Relaxed structures from a DFT study of these cases:
- Sn on Ga's site with added H near the interface of amorphous SiO2 on amorphous InGaZnO4
- Sn on Ga's site near the interface of amorphous SiO2 on amorphous InGaZnO4

They can include metastable forms and reference structures, such as a clean host or a free molecule. Learned potentials proposed many of the starting structures, and made any amorphous part.

A periodic cell (Ga19In20O150Si35SnZn20, charge +1), relaxed in HSE06:
245
Lattice="11 0 0 0 11 0 0 0 26.3236" pbc="T T T"
O 4.747 10.315 0.028
Si 9.307 10.082 0.09
O 7.617 9.969 0.179
O 9.755 0.55 0.415
O 6.712 1.902 0.412
O 1.551 7.493 0.515
Zn 8.841 2.153 0.564
O 4.643 3.76 0.562
Zn 0.425 5.81 0.581
Ga 6.269 0.162 0.708
O 2.159 2.503 0.721
O 2.119 10.443 0.811
In 5.385 5.805 0.896
O 9.517 6.05 0.988
O 6.63 7.469 1.117
O 9.992 9.048 1.167
In 8.602 7.609 1.854
Ga 0.926 8.729 1.895
Zn 3.001 3.873 1.961
In 1.896 1.007 2.186
O 9.067 3.208 2.17
O 1.052 4.734 2.189
O 6.042 10.797 2.476
O 4.316 5.418 2.666
Zn 4.606 9.397 2.694
O 2.721 8.47 2.832
Ga 10.7 3.6 2.852
O 10.99 7.488 3.083
O 0.74 10.255 3.126
O 6.01 2.844 3.2
O 0.464 2.011 3.338
O 3.501 10.949 3.34
O 3.142 2.543 3.442
Zn 7.865 2.461 3.433
Zn 3.672 7.004 3.739
O 8.169 8.55 3.652
Ga 5.543 4.515 3.779
Zn 7.406 10.301 3.83
O 7.004 5.62 3.922
Zn 0.812 5.905 3.884
In 5.021 1.218 4.001
Ga 2.242 9.848 4.144
O 8.558 0.83 4.237
O 5.143 8.239 4.249
O 10.356 4.515 4.489
In 10.637 0.604 4.649
Zn 6.847 7.413 4.83
In 9.969 8.165 4.758
O 2.422 6.151 4.951
Ga 2.541 2.204 5.16
In 8.409 4.928 5.327
O 6.174 10.927 5.262
O 1.733 0.561 5.408
O 4.754 4.576 5.446
O 7.295 3.16 5.628
O 2.644 9.029 5.701
O 10.535 9.833 5.734
O 8.619 6.936 5.818
O 4.241 1.891 5.916
Zn 5.063 9.364 5.943
O 0.219 7.01 6.094
O 1.844 3.565 6.244
O 10.094 1.833 6.315
Zn 10.847 3.625 6.292
Ga 3.14 4.958 6.271
In 7.899 1.21 6.351
Ga 1.935 7.523 6.489
Ga 5.631 3.499 6.713
O 6.207 7.97 6.914
In 1.98 10.478 7.249
O 9.418 4.762 7.268
O 3.183 6.432 7.409
Ga 9.998 6.609 7.45
O 8.127 10.472 7.483
O 6.103 1.841 7.625
Zn 9.997 9.798 7.6
O 4.246 10.15 7.568
Ga 4.481 0.971 7.655
O 6.487 4.9 7.715
O 3.948 3.908 7.899
Ga 7.498 8.788 7.939
Zn 5.256 6.641 8.026
O 1.593 8.593 8.148
O 2.724 1.25 8.21
Zn 10.347 1.629 8.329
O 9.202 8.074 8.268
O 8.466 2.214 8.44
Ga 2.391 3.016 8.482
Ga 7.941 4.017 8.528
O 0.292 10.94 8.46
O 0.399 6.117 8.712
O 0.557 3.214 8.774
Ga 6.796 1.512 9.401
In 2.242 7.005 9.4
O 4.32 7.65 9.511
Ga 10.815 4.671 9.634
O 5.016 0.712 9.693
O 6.847 9.057 9.661
In 4.755 9.623 9.715
Zn 4.865 4.148 9.797
O 8.959 4.902 9.861
O 6.66 3.32 9.979
Zn 0.889 9.679 10.013
O 3.154 3.04 10.266
O 6.12 5.994 10.527
O 3.367 5.604 10.577
O 2.834 10.128 10.749
O 7.608 0.706 10.835
O 10.27 10.369 10.888
In 3.143 1.129 10.981
In 8.309 9.731 10.959
O 1.351 8.024 11.114
O 0.49 4.974 11.328
Sn 7.886 5.797 11.265
Ga 4.648 6.746 11.337
O 9.723 2.497 11.489
Zn 2.34 4.261 11.534
O 8.984 7.321 11.729
Ga 10.571 0.899 11.898
In 7.707 2.529 11.911
O 1.267 1.612 11.99
O 4.721 8.483 12.076
O 5.691 2.486 12.422
In 0.205 6.895 12.428
Zn 10.587 3.811 12.639
O 7.6 4.53 12.705
In 2.688 8.975 12.739
O 7.577 9.474 12.892
O 3.582 1.067 13.055
O 4.522 5.668 13.088
O 2.189 6.87 13.412
O 9.91 0.031 13.46
O 2.397 4.166 13.472
Si 5.071 1.481 13.571
Ga 5.737 9.16 13.552
O 5.913 0.099 13.685
O 10.211 5.492 13.652
Zn 8.542 7.943 13.654
O 10.436 8.382 13.741
O 1.364 10.172 13.781
Si 3.084 5.604 13.92
Zn 7.886 0.14 13.968
In 1.901 2.018 14.014
In 5.85 4.159 13.963
O 8.204 2.052 14.08
O 10.846 2.658 14.164
Si 10.841 9.885 14.188
O 6.63 7.7 14.391
O 4.067 9.198 14.528
O 5.01 2.47 14.818
Si 9.466 2.529 15.011
Si 9.751 5.437 15.207
O 8.638 6.627 15.413
O 6.36 5.253 15.539
O 3.408 5.611 15.499
O 9.092 4.011 15.554
Si 6.984 6.689 15.626
O 10.362 10.013 15.746
O 2.077 1.977 15.983
O 0.028 5.69 16.139
Si 4.046 9.667 16.098
O 9.736 1.539 16.252
O 5.38 10.559 16.288
O 7.888 10.786 16.426
O 2.739 10.494 16.516
Si 9.5 0.004 16.685
Si 3.57 5.099 17.037
O 6.636 7.371 17.038
O 4.369 3.72 17.084
O 4.214 8.43 17.101
Si 6.5 0.173 17.25
Si 2.447 0.972 17.155
O 6.283 1.765 17.404
O 2.071 4.948 17.638
Si 0.559 5.514 17.646
Si 5.254 7.477 17.883
O 3.76 1.397 18.02
Si 4.934 2.505 17.957
O 4.444 6.093 17.973
O 1.238 0.877 18.219
O 9.876 10.753 18.218
O 0.545 7 18.288
O 10.568 4.546 18.485
O 6.492 10.506 18.718
Si 10.898 0.696 19.07
O 10.074 2.068 19.284
O 5.746 8.062 19.315
O 5.331 3.068 19.426
O 2.588 8.109 19.594
Si 1.146 7.383 19.724
Si 10.327 3.579 19.758
Si 5.874 9.587 19.892
O 4.346 9.95 20.301
O 0.251 0.031 20.485
O 3.109 3.991 20.451
O 0.164 8.398 20.505
O 1.347 6.027 20.563
O 0.64 3.525 20.682
Si 4.689 3.833 20.678
O 9.095 4.107 20.687
Si 3.328 8.826 20.849
O 5.249 5.345 20.864
Si 1.764 4.574 21.096
O 6.724 9.766 21.241
Si 0.609 9.72 21.341
O 4.046 7.658 21.727
O 2.186 9.592 21.695
O 4.959 2.996 22.029
Si 5.001 6.399 22.062
Si 8.812 3.963 22.271
O 6.465 6.949 22.42
O 7.535 3.026 22.535
O 1.903 4.72 22.691
O 10.84 9.791 22.737
O 8.89 8.03 22.835
Si 6.762 10.359 22.765
O 6.082 0.822 22.864
Si 6.108 2.418 22.994
O 10.15 3.429 22.999
O 8.527 5.406 23.007
O 8.344 10.596 23.071
Si 7.843 6.875 23.209
O 4.352 5.567 23.321
Si 9.432 9.461 23.402
O 6.105 9.364 23.83
Si 2.907 5.064 23.89
O 5.774 2.869 24.518
Si 10.557 3.457 24.568
O 2.353 6.348 24.724
O 0.721 2.372 24.829
O 2.956 3.704 24.787
O 7.571 6.916 24.818
O 9.672 9.409 24.989
O 2.966 0.927 25.112
O 2.82 9.091 25.07
O 10.878 4.946 25.169
O 9.123 3.191 25.315
Si 2.233 2.374 25.423
In 8.691 5.275 25.629
In 6.183 8.451 25.614
Si 2.744 7.582 25.698
Si 3.146 10.483 25.88
Si 5.944 3.215 26.084
O 4.298 7.287 26.173
O 6.865 4.556 26.306

A periodic cell (Ga19In20O150Si35SnZn20, net moment 1 μB), relaxed in HSE06:
245
Lattice="11 0 0 0 11 0 0 0 26.3236" pbc="T T T"
Si 9.324 10.027 0.096
O 7.633 9.923 0.164
O 9.771 0.5 0.389
O 6.737 1.858 0.371
O 4.664 3.721 0.539
O 1.552 7.465 0.524
Zn 8.864 2.105 0.578
Zn 0.437 5.759 0.624
Ga 6.297 0.127 0.706
O 2.187 2.487 0.728
O 2.181 10.451 0.817
In 5.384 5.76 0.876
O 9.525 6.004 0.983
O 6.626 7.425 1.12
O 9.989 9 1.189
In 8.602 7.546 1.86
Ga 0.939 8.648 1.947
Zn 2.982 3.848 2.004
In 1.943 0.98 2.206
O 9.067 3.135 2.182
O 1.049 4.686 2.221
O 6.08 10.715 2.459
O 4.328 5.355 2.649
Zn 4.655 9.32 2.722
O 2.756 8.409 2.832
Ga 10.687 3.545 2.885
O 6.01 2.754 3.116
O 0.005 7.419 3.102
O 0.793 10.193 3.131
O 0.471 1.948 3.328
O 3.555 10.892 3.338
Zn 7.895 2.405 3.498
O 3.146 2.491 3.464
Ga 5.566 4.42 3.733
Zn 3.691 6.933 3.743
O 8.175 8.448 3.664
Zn 7.438 10.21 3.821
In 5.082 1.142 4.005
O 7.021 5.516 3.963
Zn 0.782 5.831 3.978
O 8.62 0.698 4.216
Ga 2.299 9.797 4.151
O 5.173 8.147 4.26
O 10.327 4.452 4.505
In 10.689 0.517 4.644
Zn 6.854 7.312 4.845
In 9.963 8.085 4.78
O 2.466 6.069 4.964
Ga 2.603 2.149 5.2
O 6.196 10.806 5.245
O 1.798 0.495 5.415
O 4.785 4.442 5.4
O 7.347 2.914 5.454
In 8.287 4.825 5.52
O 2.736 8.952 5.685
O 10.587 9.745 5.739
O 4.311 1.818 5.926
O 8.617 6.868 5.858
O 0.246 6.9 6.047
Zn 5.062 9.292 5.973
Zn 10.892 3.564 6.235
In 7.987 1.072 6.339
O 10.175 1.751 6.307
O 1.911 3.51 6.303
Ga 3.24 4.911 6.296
Ga 1.964 7.45 6.46
Ga 5.69 3.326 6.635
O 6.181 7.897 6.989
O 9.552 4.66 7.271
In 2.05 10.419 7.263
O 6.804 4.652 7.381
O 3.212 6.383 7.433
Ga 10.024 6.533 7.435
O 8.203 10.365 7.485
O 6.19 1.689 7.595
Zn 10.093 9.68 7.629
O 4.249 10.113 7.61
Ga 4.516 0.924 7.717
O 4.062 3.841 7.876
O 1.518 8.527 8.016
Ga 7.521 8.712 7.959
O 2.751 1.252 8.214
Zn 5.086 6.813 8.195
Zn 10.45 1.586 8.325
O 9.221 7.992 8.277
O 8.56 2.091 8.438
Ga 2.42 3.028 8.457
Ga 8.04 3.893 8.52
O 0.362 10.883 8.47
O 0.371 6.082 8.72
O 0.596 3.186 8.853
Ga 6.886 1.412 9.373
In 2.069 7.106 9.441
O 4.118 7.807 9.583
O 5.036 0.742 9.712
Zn 4.928 4.059 9.747
Ga 10.763 4.648 9.659
O 6.85 9.039 9.676
O 8.905 4.92 9.836
O 6.713 3.234 9.873
In 4.781 9.681 9.866
O 5.782 5.857 10.141
Zn 0.906 9.876 10.144
O 3.19 3.137 10.26
O 3.061 5.794 10.69
O 2.828 10.248 10.83
O 7.614 0.688 10.887
O 10.251 10.529 10.885
In 3.16 1.244 11.037
In 8.364 9.687 10.971
Sn 7.7 6.048 11.052
O 1.267 8.186 11.145
Ga 4.523 6.758 11.268
O 0.39 5.033 11.356
O 9.68 2.6 11.483
Zn 2.228 4.293 11.522
O 9.049 7.483 11.658
In 7.653 2.653 11.809
Ga 10.537 1.029 11.922
O 1.248 1.731 11.991
O 4.717 8.525 12.059
O 5.639 2.53 12.338
In 0.13 6.98 12.406
O 7.49 4.677 12.512
Zn 10.429 3.944 12.666
In 2.658 9.02 12.762
O 7.544 9.536 12.884
O 4.48 5.744 13.046
O 3.547 1.19 13.114
O 2.135 6.945 13.427
O 9.891 0.121 13.469
O 2.359 4.238 13.471
Ga 5.724 9.222 13.539
Si 5.066 1.584 13.557
Zn 8.506 7.975 13.608
O 5.872 0.177 13.674
O 10.13 5.604 13.685
Zn 7.857 0.255 13.802
O 10.389 8.458 13.774
O 1.334 10.239 13.782
In 5.881 4.288 13.879
Si 3.046 5.676 13.894
In 1.849 2.144 14.021
O 8.162 2.157 14.036
O 10.788 2.752 14.166
Si 10.812 9.96 14.194
O 6.627 7.793 14.416
O 4.051 9.251 14.524
O 5.09 2.602 14.78
Si 9.402 2.604 15.005
Si 9.701 5.516 15.241
O 6.329 5.343 15.511
O 3.389 5.672 15.477
O 8.614 6.709 15.497
O 9.033 4.085 15.564
Si 6.961 6.772 15.643
O 10.364 10.107 15.758
O 2.054 2.06 15.991
Si 4.021 9.726 16.09
O 9.658 1.61 16.249
O 0 5.724 16.157
O 5.36 10.602 16.297
O 2.72 10.569 16.5
O 7.869 10.801 16.486
Si 9.469 0.068 16.689
Si 3.557 5.142 17.004
Si 2.432 1.042 17.146
O 4.377 3.777 17.063
O 6.583 7.439 17.056
O 4.156 8.492 17.106
Si 6.481 0.208 17.262
O 6.276 1.804 17.395
O 2.062 4.954 17.614
Si 0.558 5.536 17.647
Si 4.934 2.558 17.933
Si 5.196 7.535 17.883
O 3.751 1.461 18.007
O 4.395 6.146 17.964
O 1.239 0.941 18.23
O 9.877 10.808 18.217
O 0.575 7.018 18.3
O 10.57 4.577 18.504
O 6.437 10.562 18.744
Si 10.901 0.73 19.075
O 10.069 2.095 19.313
O 5.684 8.108 19.324
O 5.343 3.116 19.402
O 2.605 8.137 19.627
Si 1.169 7.398 19.737
Si 10.33 3.607 19.772
Si 5.851 9.623 19.912
O 4.339 9.992 20.376
O 0.266 0.039 20.478
O 3.113 3.978 20.459
O 0.172 8.403 20.513
O 1.379 6.041 20.573
O 0.645 3.546 20.691
Si 4.698 3.848 20.669
O 9.107 4.136 20.71
O 5.227 5.369 20.862
Si 3.331 8.847 20.895
Si 1.779 4.582 21.103
O 6.739 9.76 21.243
Si 0.605 9.732 21.346
O 2.173 9.598 21.733
O 4.053 7.676 21.767
O 4.996 2.997 22.005
Si 5.002 6.406 22.078
Si 8.831 3.948 22.292
O 6.48 6.925 22.422
O 7.565 2.992 22.53
O 1.915 4.721 22.697
O 10.819 9.804 22.73
O 8.901 8.004 22.836
Si 6.757 10.335 22.775
O 6.084 0.804 22.858
Si 6.127 2.401 22.982
O 10.172 3.413 23.009
O 8.531 5.378 23.049
O 8.332 10.565 23.114
Si 7.85 6.856 23.227
O 4.362 5.563 23.331
Si 9.432 9.433 23.417
O 6.09 9.329 23.82
Si 2.914 5.061 23.901
O 5.79 2.86 24.497
Si 10.583 3.425 24.581
O 2.354 6.348 24.721
O 0.753 2.344 24.83
O 2.967 3.699 24.789
O 7.577 6.904 24.831
O 9.7 9.347 24.997
O 3.006 0.921 25.104
O 2.827 9.08 25.08
O 10.905 4.912 25.183
O 9.151 3.15 25.324
Si 2.264 2.361 25.433
In 8.709 5.239 25.62
In 6.177 8.432 25.624
Si 2.744 7.571 25.709
Si 3.181 10.476 25.877
Si 5.967 3.179 26.07
O 4.298 7.263 26.175
O 6.886 4.524 26.292
O 4.789 10.29 26.311

A periodic cell (Ga19HIn20O150Si35SnZn20, charge +1, net moment 1 μB), relaxed in r2SCAN:
246
Lattice="11 0 0 0 11 0 0 0 26.3236" pbc="T T T"
Si 9.337 10.093 0.126
O 4.752 10.291 0.091
O 7.645 9.985 0.196
O 6.74 1.902 0.416
O 9.795 0.557 0.489
O 1.561 7.477 0.514
Zn 8.858 2.155 0.598
O 4.657 3.756 0.572
Zn 0.471 5.781 0.573
Ga 6.292 0.167 0.728
O 2.154 2.514 0.717
O 2.093 10.427 0.807
In 5.421 5.809 0.924
O 9.568 6.016 0.994
O 6.659 7.482 1.164
O 10.018 9.035 1.183
Zn 3.017 3.885 1.948
In 8.654 7.563 1.902
Ga 0.917 8.726 1.888
In 1.879 1.01 2.178
O 9.077 3.23 2.186
O 1.083 4.743 2.201
O 6.056 10.81 2.496
Zn 4.603 9.395 2.64
O 4.306 5.424 2.674
O 2.701 8.463 2.824
Ga 10.712 3.624 2.868
O 10.966 7.481 3.095
O 0.72 10.255 3.144
O 6.031 2.868 3.178
O 3.503 10.942 3.312
O 0.494 2.046 3.385
O 3.167 2.551 3.418
Zn 7.88 2.487 3.46
Zn 3.668 7.007 3.728
O 8.18 8.562 3.675
Ga 5.56 4.533 3.773
Zn 7.412 10.303 3.839
O 7.026 5.651 3.894
Zn 0.822 5.918 3.889
In 5.03 1.228 3.974
Ga 2.248 9.848 4.135
O 8.558 0.837 4.24
O 5.134 8.255 4.22
O 10.374 4.538 4.513
In 10.633 0.605 4.659
Zn 6.839 7.434 4.8
In 9.981 8.187 4.797
O 2.425 6.158 4.958
Ga 2.522 2.212 5.119
In 8.415 4.963 5.344
O 6.187 10.934 5.284
O 1.737 0.558 5.39
O 4.779 4.613 5.446
O 7.298 3.178 5.631
O 2.651 9.026 5.701
O 10.527 9.855 5.812
O 4.234 1.9 5.885
O 8.597 6.983 5.875
Zn 5.038 9.366 5.906
O 0.228 7.016 6.127
O 10.074 1.825 6.343
O 1.834 3.551 6.254
Zn 10.828 3.618 6.317
Ga 3.142 4.946 6.257
In 7.886 1.2 6.362
Ga 1.951 7.521 6.508
Ga 5.65 3.517 6.707
O 6.175 7.96 6.884
In 1.943 10.481 7.233
O 9.414 4.775 7.302
O 3.202 6.417 7.418
Ga 10.033 6.602 7.499
O 4.258 10.149 7.545
Ga 4.48 0.976 7.591
O 6.098 1.855 7.627
O 8.07 10.467 7.598
Zn 9.976 9.826 7.675
O 6.477 4.927 7.75
Ga 7.538 8.715 7.83
O 3.948 3.883 7.866
Zn 5.236 6.596 7.97
O 2.734 1.228 8.201
O 1.641 8.592 8.189
O 9.22 8.068 8.326
Zn 10.319 1.628 8.365
Ga 2.362 2.996 8.419
O 8.451 2.235 8.476
O 0.288 10.956 8.491
Ga 7.945 4.055 8.58
O 0.446 6.103 8.743
O 0.537 3.194 8.755
Ga 6.805 1.51 9.403
In 2.313 6.957 9.428
O 4.386 7.632 9.502
O 5.039 0.7 9.706
Zn 4.821 4.064 9.743
Ga 10.86 4.648 9.665
O 6.888 8.896 9.697
In 4.65 9.64 9.669
O 9.01 4.885 9.921
O 6.633 3.352 10.004
H 6.709 7.962 10.047
Zn 0.947 9.642 9.995
O 3.118 3.035 10.222
O 3.573 5.537 10.585
O 6.431 6.492 10.645
O 2.819 10.143 10.748
O 7.639 0.651 10.813
O 10.391 10.354 10.938
In 3.163 1.144 10.981
In 8.442 9.706 11.01
O 1.448 7.999 11.128
O 0.583 4.961 11.345
Sn 8.072 5.814 11.418
Ga 4.763 6.738 11.406
O 9.756 2.482 11.501
Zn 2.427 4.253 11.554
O 9.164 7.405 11.76
Ga 10.636 0.902 11.929
In 7.732 2.49 11.924
O 1.307 1.675 12.02
O 4.753 8.515 12.08
O 5.709 2.442 12.436
In 0.281 6.902 12.458
Zn 10.687 3.778 12.639
O 7.606 4.483 12.753
In 2.734 9.006 12.764
O 7.641 9.465 12.922
O 3.612 0.983 13.063
O 4.601 5.68 13.122
O 2.25 6.87 13.444
O 9.944 0.029 13.489
O 2.476 4.159 13.491
Si 5.092 1.433 13.585
O 10.22 5.478 13.631
Ga 5.779 9.146 13.566
O 5.964 0.07 13.721
Zn 8.635 7.98 13.716
O 10.54 8.386 13.828
O 1.421 10.249 13.812
Si 3.148 5.605 13.945
Zn 7.93 0.127 14.019
In 5.878 4.113 14.019
In 1.95 1.976 14.052
O 8.224 2.045 14.112
O 10.882 2.656 14.19
Si 10.905 9.912 14.235
O 6.67 7.676 14.381
O 4.103 9.174 14.558
O 4.996 2.419 14.84
Si 9.494 2.536 15.033
Si 9.79 5.436 15.202
O 8.682 6.636 15.423
O 3.476 5.614 15.525
O 9.116 4.022 15.567
O 6.406 5.234 15.582
Si 7.018 6.682 15.634
O 10.44 10.052 15.796
O 2.102 1.999 16.029
O 0.086 5.682 16.116
Si 4.077 9.657 16.125
O 9.76 1.565 16.292
O 5.417 10.544 16.309
O 7.932 10.777 16.426
O 2.771 10.499 16.53
Si 9.54 0.024 16.719
O 6.665 7.388 17.036
O 4.414 3.708 17.094
Si 3.621 5.092 17.063
O 4.234 8.426 17.142
Si 2.48 0.973 17.188
Si 6.543 0.162 17.261
O 6.327 1.757 17.409
Si 0.602 5.521 17.636
O 2.114 4.947 17.652
Si 5.293 7.474 17.906
Si 4.98 2.496 17.975
O 4.499 6.078 18.007
O 3.802 1.387 18.05
O 1.268 0.874 18.252
O 0.59 7.014 18.269
O 9.89 10.77 18.259
O 10.598 4.564 18.478
O 6.546 10.498 18.732
Si 10.92 0.716 19.103
O 10.094 2.092 19.297
O 5.797 8.052 19.34
O 5.385 3.068 19.44
O 2.632 8.111 19.594
Si 1.178 7.401 19.713
Si 10.36 3.604 19.763
Si 5.922 9.582 19.912
O 4.39 9.95 20.309
O 3.154 4.037 20.415
O 0.272 0.064 20.526
O 0.196 8.429 20.484
O 1.356 6.047 20.566
O 0.685 3.536 20.673
Si 4.729 3.848 20.68
O 9.136 4.148 20.697
O 5.313 5.351 20.882
Si 3.366 8.827 20.856
Si 1.806 4.594 21.084
O 6.766 9.759 21.266
Si 0.641 9.734 21.352
O 4.078 7.655 21.739
O 2.221 9.598 21.697
O 4.956 3.003 22.039
Si 5.047 6.404 22.081
Si 8.836 3.978 22.279
O 6.505 6.973 22.44
O 7.542 3.055 22.52
O 1.957 4.721 22.68
O 10.88 9.788 22.754
Si 6.794 10.369 22.787
O 6.109 0.834 22.86
O 8.928 8.043 22.871
Si 6.122 2.432 22.995
O 10.169 3.417 22.998
O 8.562 5.413 23.047
O 8.377 10.613 23.096
Si 7.877 6.89 23.244
O 4.404 5.565 23.341
Si 9.47 9.479 23.43
Si 2.95 5.055 23.894
O 6.126 9.385 23.859
O 5.794 2.878 24.523
Si 10.585 3.422 24.569
O 2.383 6.335 24.727
O 0.755 2.333 24.802
O 2.989 3.688 24.782
O 7.598 6.927 24.853
O 9.719 9.445 25.017
O 3.01 0.916 25.134
O 2.846 9.08 25.076
O 10.924 4.91 25.171
O 9.149 3.152 25.32
Si 2.259 2.363 25.42
In 8.726 5.255 25.63
In 6.209 8.456 25.649
Si 2.766 7.568 25.708
Si 3.157 10.467 25.9
Si 5.963 3.215 26.094
O 4.321 7.286 26.194
O 6.895 4.552 26.32

A periodic cell (Ga19HIn20O150Si35SnZn20, charge +2), relaxed in r2SCAN:
246
Lattice="11 0 0 0 11 0 0 0 26.3236" pbc="T T T"
Si 9.348 10.113 0.115
O 7.653 9.995 0.199
O 4.738 10.289 0.153
O 6.75 1.918 0.431
O 9.802 0.573 0.496
O 1.589 7.48 0.519
Zn 8.865 2.17 0.606
O 4.67 3.771 0.594
Zn 0.484 5.798 0.555
Ga 6.304 0.18 0.721
O 2.172 2.512 0.736
O 2.067 10.41 0.812
In 5.447 5.823 0.91
O 9.58 6.03 0.994
O 6.679 7.498 1.17
O 10.045 9.059 1.17
Zn 3.051 3.9 1.941
In 8.679 7.594 1.887
Ga 0.953 8.772 1.856
In 1.889 1.018 2.177
O 9.124 3.233 2.201
O 1.118 4.759 2.189
O 6.083 10.859 2.499
Zn 4.623 9.447 2.602
O 4.345 5.462 2.675
O 2.731 8.506 2.818
Ga 10.758 3.64 2.869
O 0.005 7.521 3.077
O 6.071 2.92 3.193
O 0.748 10.289 3.163
O 3.518 10.99 3.306
O 0.568 2.086 3.429
O 3.232 2.609 3.448
Zn 7.913 2.509 3.467
Zn 3.714 7.055 3.702
O 8.227 8.604 3.671
Ga 5.594 4.586 3.775
Zn 0.865 5.956 3.841
Zn 7.443 10.343 3.824
O 7.061 5.699 3.907
In 5.052 1.28 3.961
Ga 2.285 9.871 4.137
O 8.611 0.86 4.242
O 5.168 8.314 4.193
O 10.42 4.57 4.506
In 10.686 0.628 4.672
Zn 6.894 7.498 4.78
In 10.036 8.224 4.781
O 2.459 6.195 4.923
Ga 2.561 2.244 5.125
O 6.212 0.001 5.259
In 8.458 4.985 5.325
O 1.802 0.592 5.425
O 4.831 4.705 5.471
O 7.346 3.202 5.614
O 2.705 9.063 5.708
O 10.611 9.873 5.812
O 4.287 1.984 5.924
O 8.688 6.982 5.856
Zn 5.086 9.441 5.878
O 0.279 7.063 6.13
Ga 3.149 4.978 6.213
In 7.935 1.235 6.344
O 10.136 1.864 6.341
O 1.879 3.583 6.27
Zn 10.874 3.659 6.296
Ga 1.992 7.56 6.496
Ga 5.666 3.511 6.681
O 6.278 8.034 6.778
O 9.47 4.795 7.297
In 2.027 10.516 7.256
O 3.222 6.43 7.388
Ga 10.039 6.656 7.466
O 4.309 10.207 7.545
O 8.14 10.511 7.523
Ga 4.53 1.036 7.648
O 6.169 1.884 7.622
Zn 5.308 6.548 7.597
O 6.543 4.935 7.684
Zn 10.01 9.859 7.659
O 4.011 3.951 7.909
Ga 7.528 8.799 7.912
O 1.745 8.616 8.214
O 2.775 1.291 8.272
Zn 10.397 1.662 8.345
O 9.237 8.116 8.31
O 8.522 2.253 8.471
Ga 2.424 3.078 8.456
Ga 7.998 4.061 8.531
O 0.353 10.972 8.485
O 0.463 6.164 8.741
O 0.59 3.248 8.776
O 4.587 7.637 9.204
Ga 6.873 1.54 9.397
In 2.342 6.996 9.433
Ga 10.844 4.708 9.636
O 5.076 0.78 9.679
O 6.867 9.036 9.65
In 4.819 9.681 9.656
Zn 4.905 4.181 9.788
H 5.277 7.253 9.796
O 8.983 4.965 9.876
O 6.698 3.376 9.99
Zn 0.939 9.658 9.989
O 3.191 3.128 10.267
O 3.452 5.711 10.7
O 6.089 6.108 10.737
O 2.943 10.107 10.694
O 7.651 0.681 10.837
In 3.153 1.156 10.88
O 10.306 10.323 10.856
In 8.345 9.669 10.98
O 1.431 8.053 11.142
O 0.535 4.982 11.33
Sn 7.918 5.796 11.339
O 9.74 2.519 11.464
Zn 2.37 4.271 11.573
O 9.039 7.339 11.742
Ga 10.557 0.89 11.823
O 1.27 1.579 11.903
In 7.724 2.514 11.924
Ga 4.668 6.527 11.861
O 4.725 8.373 12.097
In 0.268 6.889 12.434
O 5.709 2.453 12.467
Zn 10.653 3.798 12.645
In 2.72 9.03 12.734
O 7.627 4.503 12.766
O 7.615 9.413 12.938
O 3.582 0.973 12.974
O 4.533 5.438 13.337
O 9.887 0.03 13.406
O 2.266 6.785 13.402
Si 5.05 1.39 13.545
O 2.309 4.081 13.509
O 5.917 0.02 13.634
Ga 5.759 9.098 13.566
O 10.252 5.489 13.653
Zn 8.605 7.909 13.691
O 10.512 8.392 13.74
O 1.373 10.277 13.769
Zn 7.88 0.112 13.987
In 1.857 1.827 13.979
Si 3.009 5.473 14.045
O 8.152 2.046 14.118
O 10.823 2.593 14.134
In 5.981 3.952 14.158
Si 10.845 9.921 14.165
O 6.589 7.561 14.324
O 4.061 9.159 14.523
O 4.967 2.295 14.86
Si 9.458 2.516 15.012
Si 9.783 5.432 15.209
O 8.651 6.627 15.395
O 9.099 4.011 15.531
O 3.282 5.571 15.616
Si 6.983 6.644 15.627
O 6.408 5.179 15.652
O 10.369 10.044 15.722
O 2.077 1.954 15.949
Si 4.034 9.63 16.104
O 0.055 5.66 16.155
O 9.722 1.548 16.27
O 5.385 10.504 16.274
O 7.886 10.768 16.393
O 2.724 10.469 16.494
Si 9.495 0.005 16.687
O 6.609 7.386 17
Si 2.434 0.952 17.137
O 4.36 3.685 17.099
Si 3.534 5.051 17.137
O 4.18 8.391 17.111
Si 6.497 0.139 17.239
O 6.275 1.733 17.393
Si 0.542 5.487 17.689
O 2.046 4.887 17.766
Si 5.243 7.454 17.892
O 3.749 1.355 18.015
Si 4.927 2.463 17.974
O 4.45 6.058 18.018
O 1.21 0.879 18.184
O 9.861 10.74 18.22
O 0.535 6.984 18.305
O 10.514 4.537 18.498
O 6.506 10.476 18.709
Si 10.888 0.691 19.069
O 10.053 2.055 19.3
O 5.76 8.038 19.316
O 5.33 3.027 19.441
O 2.592 8.077 19.603
Si 1.137 7.373 19.744
Si 10.315 3.565 19.781
Si 5.883 9.566 19.896
O 4.35 9.931 20.286
O 3.127 4.025 20.437
O 0.28 0.032 20.476
O 0.161 8.404 20.512
O 1.315 6.024 20.602
O 0.654 3.508 20.672
Si 4.703 3.829 20.685
O 9.098 4.106 20.723
O 5.301 5.33 20.869
Si 3.339 8.805 20.853
Si 1.771 4.566 21.102
Si 0.624 9.724 21.345
O 6.722 9.747 21.256
O 4.073 7.641 21.729
O 2.2 9.573 21.704
O 4.944 2.997 22.049
Si 5.038 6.386 22.067
Si 8.821 3.957 22.308
O 6.499 6.95 22.436
O 7.529 3.039 22.57
O 1.93 4.682 22.702
O 10.852 9.821 22.739
Si 6.758 10.358 22.777
O 6.075 0.822 22.862
O 8.92 8.039 22.87
Si 6.099 2.418 23.01
O 10.166 3.404 23.014
O 8.56 5.402 23.069
O 8.34 10.603 23.085
Si 7.871 6.882 23.24
O 4.39 5.547 23.326
Si 9.45 9.485 23.416
Si 2.943 5.04 23.893
O 6.092 9.38 23.86
O 5.763 2.856 24.541
Si 10.592 3.423 24.58
O 2.39 6.328 24.73
O 0.757 2.332 24.829
O 2.994 3.685 24.804
O 7.596 6.933 24.853
O 9.71 9.464 25.004
O 2.86 9.079 25.081
O 3.012 0.909 25.161
O 10.934 4.915 25.173
O 9.156 3.167 25.337
Si 2.265 2.361 25.433
In 8.737 5.269 25.622
In 6.226 8.458 25.643
Si 2.785 7.562 25.701
Si 3.153 10.458 25.915
Si 5.964 3.221 26.098
O 4.342 7.287 26.184
O 6.901 4.558 26.306
